Relaxed structures from a DFT study of C on Ge's site at the 90° Shockley partial in Ge (Fd-3m)

They can include metastable forms and reference structures, such as a clean host or a free molecule. Learned potentials proposed many of the starting structures, and made any amorphous part.

The defect in the dipole's cell (CGe575), relaxed in r2SCAN:
576
Lattice="19.6782 -19.7375 0.0104 21.9969 19.7375 -0.0297 0 0 16.0607" pbc="T T T"
Ge 20.493 -16.854 0.017
Ge 22.777 -16.018 0.013
Ge 15.737 -13.57 0.017
Ge 22.692 -13.56 0.01
Ge 18.053 -12.738 0.014
Ge 24.971 -12.695 0.007
Ge 11.029 -10.363 0.048
Ge 18.019 -10.273 0.01
Ge 24.946 -10.252 0.003
Ge 20.342 -9.451 0.009
Ge 20.376 -6.989 0.008
Ge 27.268 -6.994 -0.006
Ge 8.615 -6.155 0.01
Ge 15.73 -6.168 0.004
Ge 22.702 -6.163 0.004
Ge 29.573 -6.194 0.016
Ge 8.529 -3.676 -0.002
Ge 15.835 -3.696 0.004
Ge 22.812 -3.7 0.005
Ge 29.606 -3.749 0.024
Ge 3.825 -2.877 0.021
Ge 18.209 -2.882 0.002
Ge 25.147 -2.874 -0.004
Ge 18.526 -0.428 0.01
Ge 1.12 0.417 0.034
Ge 20.862 0.418 -0.01
Ge 28.277 2.81 -0.012
Ge 7.668 2.916 -0.006
Ge 21.16 2.871 0.001
Ge 14.358 3.019 0.016
Ge 23.511 3.703 0
Ge 16.662 3.765 0.003
Ge 30.662 6.081 0.013
Ge 16.721 6.202 0.005
Ge 23.614 6.165 -0.001
Ge 33.03 6.836 0.036
Ge 19.027 7.009 -0.002
Ge 25.956 6.974 0.002
Ge 25.983 9.443 -0.002
Ge 12.158 9.458 -0.015
Ge 19.046 9.457 0
Ge 14.457 10.256 0.021
Ge 21.349 10.286 -0.007
Ge 28.318 10.255 0.011
Ge 21.31 12.745 -0.008
Ge 28.29 12.734 -0.004
Ge 16.72 13.504 -0.019
Ge 23.616 13.567 -0.011
Ge 23.518 16.027 -0.012
Ge 18.878 16.863 -0.009
Ge 31.912 -2.991 0.147
Ge 3.487 -0.414 0.082
Ge 7.948 0.447 0.072
Ge 30.726 3.59 0.081
Ge 37.737 3.708 0.052
Ge 14.431 12.689 0.054
Ge 13.927 0.64 0.275
Ge 35.342 2.942 0.283
Ge 32.471 -0.653 0.671
Ge 11.605 0.647 1.304
Ge 34.766 -0.675 1.715
Ge 11.041 3 1.841
Ge 12.199 -6.09 1.943
Ge 12.234 -3.583 1.875
Ge 24.351 0.407 1.936
Ge 8.714 7.065 1.937
Ge 17.039 -16.839 2.025
Ge 19.336 -16.008 2.025
Ge 19.236 -13.552 2.019
Ge 26.121 -13.528 1.999
Ge 14.473 -12.876 2.02
Ge 21.538 -12.728 2.015
Ge 14.474 -10.353 2.011
Ge 21.505 -10.271 2.012
Ge 28.375 -10.25 1.982
Ge 9.845 -9.458 2.026
Ge 16.821 -9.496 2.02
Ge 30.688 -9.497 2.001
Ge 23.809 -9.434 2.012
Ge 30.68 -7.079 2.007
Ge 16.865 -7.007 2.022
Ge 23.842 -6.981 2.011
Ge 9.848 -6.942 2.012
Ge 19.213 -6.182 2.017
Ge 26.154 -6.157 2.003
Ge 5.031 -3.69 2.034
Ge 19.326 -3.711 2.021
Ge 26.258 -3.698 2.005
Ge 35.218 -3.047 2.006
Ge 21.678 -2.878 2.009
Ge 28.576 -2.88 2.042
Ge 7.355 -2.832 2.043
Ge 14.68 -2.82 1.987
Ge 21.974 -0.421 1.99
Ge 28.88 -0.403 1.961
Ge 17.495 0.423 2.039
Ge 39.364 0.436 1.99
Ge 4.255 2.885 2.015
Ge 17.722 2.881 2.015
Ge 24.673 2.86 1.992
Ge 27.073 3.646 1.987
C 34.233 3.583 2.016
Ge 20.046 3.706 2.01
Ge 6.502 3.766 1.98
Ge 13.271 3.898 1.997
Ge 34.182 5.724 2.002
Ge 27.138 6.127 1.995
Ge 20.148 6.164 2.006
Ge 13.298 6.303 2.01
Ge 29.503 6.912 2.039
Ge 15.608 7.036 2.013
Ge 22.468 6.997 2.004
Ge 29.51 9.417 2.015
Ge 15.61 9.465 2.025
Ge 22.498 9.459 2.003
Ge 17.903 10.283 2.008
Ge 24.821 10.28 2.002
Ge 17.863 12.727 2.006
Ge 24.793 12.748 2
Ge 20.147 13.567 2
Ge 27.115 13.578 2.003
Ge 20.041 16.021 1.991
Ge 22.323 16.85 1.993
Ge 22.009 19.312 2.005
Ge 32.966 -6.286 2.1
Ge 15.18 -0.387 2.085
Ge 4.664 0.433 2.089
Ge 32.08 2.894 2.108
Ge 32.948 -3.864 2.155
Ge 7.081 -0.359 2.197
Ge 31.208 0.453 2.424
Ge 11.741 -0.36 3.608
Ge 35.307 2.932 3.707
Ge 35.683 0.42 3.761
Ge 11.131 -2.769 3.909
Ge 38.127 -0.403 3.918
Ge 27.689 0.392 3.925
Ge 37.719 3.685 3.937
Ge 9.884 3.852 3.862
Ge 9.871 6.276 3.921
Ge 20.502 -16.849 4.031
Ge 22.783 -16.009 4.033
Ge 15.729 -13.59 4.019
Ge 22.689 -13.558 4.024
Ge 18.047 -12.753 4.025
Ge 24.977 -12.728 4.017
Ge 11.025 -10.366 3.999
Ge 18.019 -10.288 4.022
Ge 24.94 -10.283 4.015
Ge 20.341 -9.462 4.019
Ge 27.232 -9.463 3.997
Ge 13.333 -9.448 4.005
Ge 20.378 -7 4.018
Ge 27.237 -7.035 4.009
Ge 13.35 -6.938 3.983
Ge 29.547 -6.302 4.011
Ge 22.699 -6.165 4.016
Ge 8.685 -6.067 4.029
Ge 15.712 -6.14 4.025
Ge 29.577 -3.895 4.023
Ge 36.331 -3.773 4.044
Ge 15.789 -3.655 4.033
Ge 22.808 -3.708 4.011
Ge 8.671 -3.542 4.023
Ge 3.796 -2.888 4.031
Ge 18.185 -2.867 4.029
Ge 25.133 -2.881 4.005
Ge 3.47 -0.424 4.038
Ge 25.37 -0.424 3.978
Ge 1.143 0.427 4.011
Ge 20.88 0.416 4.032
Ge 28.231 2.813 4.002
Ge 14.294 2.908 3.982
Ge 21.174 2.872 4.013
Ge 7.616 3.014 4.015
Ge 16.608 3.712 4.018
Ge 23.526 3.7 4
Ge 16.699 6.166 4.019
Ge 23.626 6.168 4.004
Ge 33.024 6.829 3.974
Ge 19.009 6.985 4.012
Ge 25.972 6.979 3.999
Ge 12.159 7.072 4.015
Ge 19.035 9.438 4.011
Ge 12.151 9.491 4.021
Ge 26.003 9.459 4.003
Ge 14.465 10.246 4.041
Ge 21.338 10.275 4.011
Ge 28.343 10.29 4.012
Ge 21.301 12.733 4.007
Ge 28.338 12.787 4.004
Ge 16.717 13.523 4.026
Ge 23.605 13.555 4.005
Ge 23.498 16.013 3.999
Ge 18.884 16.875 3.991
Ge 18.506 -0.412 4.085
Ge 14.036 0.445 4.064
Ge 30.719 3.577 4.102
Ge 30.653 6.072 4.084
Ge 14.446 12.669 4.075
Ge 31.803 -2.994 4.175
Ge 8.046 0.626 4.301
Ge 31.26 -0.632 4.709
Ge 10.357 0.637 5.342
Ge 28.934 -0.635 5.74
Ge 34.895 -0.401 5.93
Ge 39.321 0.415 5.93
Ge 10.919 2.98 5.872
Ge 34.295 3.672 5.94
Ge 16.949 -16.865 6.002
Ge 19.273 -16.033 6.017
Ge 19.216 -13.572 6.035
Ge 26.121 -13.51 6.039
Ge 14.549 -12.747 6.023
Ge 21.523 -12.746 6.033
Ge 14.526 -10.27 6.014
Ge 21.489 -10.288 6.03
Ge 28.386 -10.256 6
Ge 9.851 -9.484 6.018
Ge 23.794 -9.459 6.022
Ge 30.685 -9.456 6.036
Ge 16.859 -9.45 6.026
Ge 9.851 -6.966 6.023
Ge 16.892 -6.98 6.022
Ge 23.818 -7.009 6.024
Ge 30.682 -7.033 6.044
Ge 19.234 -6.168 6.024
Ge 26.124 -6.201 6.016
Ge 12.193 -6.101 6.007
Ge 26.189 -3.764 6.018
Ge 5.013 -3.712 6.027
Ge 19.347 -3.706 6.023
Ge 12.221 -3.595 5.984
Ge 28.493 -3.013 6.003
Ge 21.696 -2.873 6.02
Ge 35.171 -2.884 6.013
Ge 7.316 -2.829 6.019
Ge 21.997 -0.42 6.03
Ge 24.335 0.426 6.008
Ge 4.263 2.899 6.029
Ge 17.709 2.873 6.027
Ge 24.667 2.877 6.008
Ge 13.231 3.742 5.999
Ge 20.043 3.699 6.018
Ge 27.055 3.684 5.999
Ge 6.514 3.792 6.044
Ge 34.225 6.138 6.018
Ge 13.267 6.188 6.006
Ge 20.145 6.162 6.019
Ge 27.119 6.154 6.017
Ge 8.731 7.048 5.957
Ge 15.574 6.99 6.029
Ge 22.47 6.985 6.013
Ge 15.593 9.431 6.045
Ge 22.498 9.449 6.014
Ge 29.501 9.446 6.027
Ge 17.895 10.249 6.021
Ge 24.821 10.266 6.013
Ge 17.867 12.692 6.018
Ge 24.787 12.733 6.009
Ge 20.143 13.566 6.01
Ge 27.107 13.559 6.01
Ge 20.047 16.027 6.002
Ge 22.331 16.856 6.005
Ge 22.018 19.323 5.975
Ge 32.98 -6.253 6.085
Ge 32.96 -3.826 6.137
Ge 14.634 -2.819 6.067
Ge 6.801 -0.389 6.129
Ge 4.497 0.431 6.068
Ge 17.325 0.428 6.095
Ge 31.989 2.807 6.144
Ge 29.47 6.96 6.053
Ge 14.897 -0.35 6.202
Ge 32.614 0.397 6.444
Ge 10.227 -0.394 7.621
Ge 27.957 0.345 7.846
Ge 10.852 -2.808 7.915
Ge 36.039 0.39 7.922
Ge 9.884 3.839 7.913
Ge 20.471 -16.856 8.034
Ge 22.762 -16.021 8.038
Ge 15.731 -13.561 8.041
Ge 22.689 -13.562 8.04
Ge 18.049 -12.736 8.044
Ge 24.969 -12.695 8.037
Ge 11.011 -10.304 8.047
Ge 18.021 -10.269 8.04
Ge 24.945 -10.252 8.033
Ge 13.346 -9.458 8.024
Ge 20.343 -9.45 8.038
Ge 27.247 -9.433 8.008
Ge 13.379 -6.97 8
Ge 20.376 -6.987 8.038
Ge 27.269 -6.992 8.024
Ge 8.617 -6.161 8.032
Ge 15.733 -6.161 8.032
Ge 22.701 -6.163 8.033
Ge 29.576 -6.188 8.046
Ge 36.316 -3.776 8.001
Ge 8.53 -3.68 8.025
Ge 15.837 -3.691 8.032
Ge 22.809 -3.7 8.033
Ge 3.824 -2.877 8.05
Ge 18.211 -2.879 8.031
Ge 25.142 -2.875 8.024
Ge 18.529 -0.426 8.038
Ge 25.53 -0.431 7.956
Ge 38.339 -0.431 7.985
Ge 20.866 0.419 8.017
Ge 28.217 2.812 7.987
Ge 35.52 2.825 7.988
Ge 7.665 2.915 8.028
Ge 21.167 2.871 8.025
Ge 14.361 3.018 8.047
Ge 23.52 3.702 8.02
Ge 37.815 3.712 8.021
Ge 16.666 3.765 8.034
Ge 30.651 6.09 8.047
Ge 16.723 6.202 8.036
Ge 23.614 6.165 8.026
Ge 9.863 6.262 7.966
Ge 32.999 6.931 8.024
Ge 12.163 7.038 8.008
Ge 19.028 7.009 8.029
Ge 25.956 6.971 8.028
Ge 25.985 9.442 8.025
Ge 12.158 9.46 8.016
Ge 19.046 9.458 8.033
Ge 21.35 10.286 8.022
Ge 28.319 10.257 8.038
Ge 21.311 12.745 8.018
Ge 28.29 12.735 8.025
Ge 16.715 13.522 8.011
Ge 23.617 13.566 8.018
Ge 23.517 16.027 8.015
Ge 18.893 16.84 8.014
Ge 29.613 -3.742 8.053
Ge 3.483 -0.413 8.109
Ge 1.112 0.417 8.057
Ge 7.946 0.445 8.104
Ge 30.622 3.589 8.073
Ge 14.457 10.259 8.051
Ge 14.431 12.694 8.084
Ge 31.923 -2.979 8.18
Ge 13.928 0.64 8.305
Ge 32.483 -0.639 8.714
Ge 11.606 0.646 9.334
Ge 34.79 -0.62 9.755
Ge 12.236 -3.581 9.905
Ge 11.042 2.999 9.871
Ge 19.228 -13.557 10.049
Ge 26.12 -13.529 10.029
Ge 14.503 -12.794 10.05
Ge 21.532 -12.733 10.046
Ge 14.502 -10.298 10.041
Ge 21.501 -10.275 10.042
Ge 28.375 -10.249 10.012
Ge 30.689 -9.492 10.031
Ge 23.805 -9.439 10.043
Ge 30.683 -7.073 10.038
Ge 23.835 -6.987 10.041
Ge 9.846 -6.933 10.042
Ge 19.222 -6.17 10.048
Ge 26.145 -6.168 10.033
Ge 12.2 -6.087 9.973
Ge 26.239 -3.714 10.035
Ge 35.223 -3.009 10.039
Ge 21.681 -2.874 10.039
Ge 14.682 -2.818 10.018
Ge 21.975 -0.419 10.019
Ge 28.809 -0.448 9.988
Ge 24.348 0.408 9.966
Ge 39.361 0.423 10.017
Ge 4.239 2.884 10.046
Ge 17.73 2.881 10.045
Ge 24.666 2.861 10.024
Ge 34.171 3.529 10.033
Ge 27.058 3.646 10.019
Ge 20.056 3.705 10.04
Ge 6.491 3.765 10.01
Ge 13.272 3.897 10.027
Ge 34.161 6.049 10.025
Ge 27.131 6.128 10.027
Ge 20.15 6.163 10.036
Ge 13.299 6.304 10.04
Ge 15.609 7.037 10.043
Ge 22.47 6.995 10.035
Ge 8.713 7.066 9.967
Ge 29.508 9.425 10.045
Ge 22.5 9.459 10.034
Ge 17.901 10.29 10.038
Ge 24.824 10.278 10.032
Ge 17.859 12.738 10.036
Ge 24.794 12.747 10.03
Ge 20.149 13.559 10.03
Ge 27.116 13.578 10.033
Ge 20.048 16.009 10.022
Ge 22.326 16.849 10.023
Ge 22.009 19.311 10.033
Ge 17.03 -16.853 10.053
Ge 19.324 -16.014 10.055
Ge 16.841 -9.464 10.05
Ge 9.84 -9.442 10.057
Ge 16.877 -6.984 10.052
Ge 32.97 -6.277 10.131
Ge 5.029 -3.69 10.065
Ge 19.331 -3.702 10.051
Ge 28.552 -2.91 10.071
Ge 7.356 -2.838 10.074
Ge 15.183 -0.386 10.116
Ge 4.656 0.432 10.119
Ge 17.499 0.423 10.069
Ge 31.714 2.763 10.143
Ge 29.492 6.922 10.069
Ge 15.61 9.466 10.054
Ge 32.959 -3.853 10.188
Ge 7.077 -0.363 10.227
Ge 31.101 0.357 10.444
Ge 11.742 -0.36 11.639
Ge 11.132 -2.771 11.941
Ge 35.76 0.361 11.866
Ge 9.881 3.852 11.89
Ge 24.973 -12.73 12.047
Ge 24.936 -10.286 12.046
Ge 27.229 -9.466 12.028
Ge 13.336 -9.433 12.041
Ge 20.377 -6.999 12.049
Ge 27.234 -7.039 12.039
Ge 13.353 -6.928 12.017
Ge 29.543 -6.306 12.042
Ge 22.697 -6.166 12.047
Ge 22.804 -3.709 12.043
Ge 25.126 -2.883 12.037
Ge 25.355 -0.426 12.015
Ge 38.169 -0.434 11.967
Ge 1.132 0.426 12.047
Ge 27.669 0.382 11.968
Ge 14.296 2.907 12.011
Ge 21.18 2.872 12.049
Ge 7.613 3.014 12.042
Ge 16.611 3.711 12.047
Ge 23.534 3.699 12.04
Ge 37.797 3.69 12.026
Ge 16.7 6.166 12.049
Ge 23.627 6.168 12.038
Ge 9.871 6.277 11.951
Ge 32.999 6.919 12.041
Ge 19.01 6.985 12.041
Ge 25.972 6.978 12.035
Ge 12.159 7.073 12.044
Ge 19.036 9.438 12.038
Ge 26.005 9.459 12.036
Ge 21.339 10.274 12.042
Ge 28.344 10.292 12.046
Ge 21.301 12.734 12.041
Ge 28.338 12.789 12.037
Ge 23.606 13.555 12.036
Ge 23.496 16.013 12.031
Ge 18.899 16.853 12.029
Ge 20.479 -16.851 12.074
Ge 22.767 -16.013 12.069
Ge 15.722 -13.58 12.054
Ge 22.684 -13.562 12.054
Ge 18.043 -12.75 12.055
Ge 11.009 -10.311 12.059
Ge 18.021 -10.284 12.052
Ge 20.342 -9.461 12.05
Ge 8.688 -6.073 12.068
Ge 15.715 -6.132 12.058
Ge 29.573 -3.9 12.055
Ge 36.328 -3.753 12.082
Ge 15.792 -3.65 12.065
Ge 8.672 -3.545 12.058
Ge 3.795 -2.887 12.063
Ge 18.188 -2.864 12.06
Ge 3.463 -0.423 12.072
Ge 18.509 -0.41 12.117
Ge 14.037 0.444 12.094
Ge 20.884 0.417 12.065
Ge 28.17 2.813 12.066
Ge 35.483 2.826 12.055
Ge 30.645 6.08 12.11
Ge 12.152 9.492 12.051
Ge 14.465 10.248 12.07
Ge 14.448 12.671 12.104
Ge 16.714 13.538 12.058
Ge 31.802 -3.003 12.208
Ge 30.608 3.576 12.174
Ge 8.045 0.625 12.33
Ge 31.241 -0.652 12.743
Ge 10.357 0.638 13.371
Ge 28.925 -0.644 13.778
Ge 10.918 2.981 13.899
Ge 14.526 -10.27 14.046
Ge 28.385 -10.256 14.03
Ge 26.121 -6.205 14.047
Ge 12.193 -6.102 14.044
Ge 26.184 -3.768 14.049
Ge 12.222 -3.595 14.017
Ge 28.486 -3.022 14.036
Ge 34.903 -0.397 14.014
Ge 24.335 0.426 14.049
Ge 39.32 0.417 13.983
Ge 13.231 3.742 14.027
Ge 20.043 3.699 14.05
Ge 34.225 6.136 14.046
Ge 13.266 6.188 14.035
Ge 20.145 6.162 14.05
Ge 8.731 7.047 13.986
Ge 22.47 6.985 14.046
Ge 22.498 9.449 14.047
Ge 17.895 10.248 14.048
Ge 24.821 10.266 14.045
Ge 17.867 12.691 14.043
Ge 24.787 12.734 14.041
Ge 20.143 13.566 14.047
Ge 27.107 13.559 14.043
Ge 20.047 16.028 14.048
Ge 22.331 16.856 14.041
Ge 22.017 19.323 14.021
Ge 16.947 -16.865 14.096
Ge 19.272 -16.034 14.088
Ge 19.215 -13.572 14.066
Ge 26.121 -13.511 14.069
Ge 14.549 -12.748 14.065
Ge 21.522 -12.748 14.063
Ge 21.488 -10.289 14.062
Ge 9.852 -9.486 14.089
Ge 16.859 -9.45 14.057
Ge 23.792 -9.46 14.053
Ge 30.685 -9.457 14.067
Ge 9.851 -6.967 14.076
Ge 16.891 -6.981 14.053
Ge 23.815 -7.012 14.055
Ge 30.683 -7.034 14.074
Ge 32.982 -6.255 14.116
Ge 19.234 -6.168 14.056
Ge 5.012 -3.712 14.059
Ge 19.347 -3.706 14.055
Ge 21.696 -2.873 14.054
Ge 35.175 -2.882 14.075
Ge 7.316 -2.828 14.051
Ge 14.635 -2.819 14.099
Ge 21.997 -0.42 14.067
Ge 4.496 0.431 14.1
Ge 17.325 0.428 14.126
Ge 4.262 2.898 14.059
Ge 17.709 2.873 14.059
Ge 24.665 2.877 14.063
Ge 27.053 3.685 14.073
Ge 34.294 3.671 14.141
Ge 6.514 3.791 14.072
Ge 27.119 6.154 14.055
Ge 15.574 6.99 14.058
Ge 29.471 6.96 14.086
Ge 15.593 9.43 14.074
Ge 29.502 9.445 14.063
Ge 32.963 -3.829 14.169
Ge 6.8 -0.389 14.16
Ge 14.897 -0.35 14.234
Ge 31.984 2.802 14.16
Ge 32.608 0.391 14.459
Ge 10.227 -0.393 15.651
Ge 10.851 -2.807 15.947
Ge 27.977 0.349 15.887
Ge 9.886 3.84 15.941
Ge 27.247 -9.434 16.038
Ge 13.377 -6.98 16.035
Ge 36.322 -3.8 16.038
Ge 25.541 -0.43 15.993
Ge 38.298 -0.395 16.035
Ge 35.987 0.478 16.029
Ge 9.864 6.262 15.995
Ge 12.163 7.037 16.038
Ge 13.344 -9.473 16.06
